Relaxed crystal structures

MgPt2Si2 (C2/m), relaxed in r2SCAN:
{"group": "C2/m", "cell": {"a": 5.49, "b": 6.85, "c": 4.81, "beta": 114.37}, "sites": [["Mg", "2a", 0, 0, 0], ["Pt", "4h", 0, 0.2088, 0.5], ["Si", "4i", 0.3946, 0, 0.7254]]}

Nd2OsSi2 (C2/m), relaxed in r2SCAN:
{"group": "C2/m", "cell": {"a": 11.259, "b": 4.272, "c": 10.413, "beta": 120.36}, "sites": [["Nd", "4i", 0.0097, 0, 0.1769], ["Nd", "4i", 0.1859, 0, 0.6034], ["Os", "4i", 0.2764, 0, 0.1236], ["Si", "4i", 0.3359, 0, 0.932], ["Si", "4i", 0.4927, 0, 0.37]]}

Nd2PtSi2 (C2/m), relaxed in r2SCAN:
{"group": "C2/m", "cell": {"a": 10.984, "b": 4.277, "c": 11.368, "beta": 121.99}, "sites": [["Nd", "4i", -0.0664, 0, 0.1447], ["Nd", "4i", 0.2023, 0, 0.5995], ["Pt", "4i", 0.2422, 0, 0.1865], ["Si", "4i", 0.3767, 0, 0.9117], ["Si", "4i", 0.4968, 0, 0.3893]]}

Sm2ErSi2 (P4/mbm), relaxed in r2SCAN:
{"group": "P4/mbm", "cell": {"a": 7.515, "c": 4.332}, "sites": [["Sm", "4g", 0.1765, 0.6765, 0], ["Er", "2b", 0, 0, 0.5], ["Si", "4h", 0.3844, 0.8844, 0.5]]}

ErAl2Si2 (P-3m1), relaxed in r2SCAN:
{"group": "P-3m1", "cell": {"a": 4.166, "c": 6.523}, "sites": [["Er", "1a", 0, 0, 0], ["Al", "2d", "1/3", "2/3", 0.3557], ["Si", "2d", "1/3", "2/3", 0.7421]]}
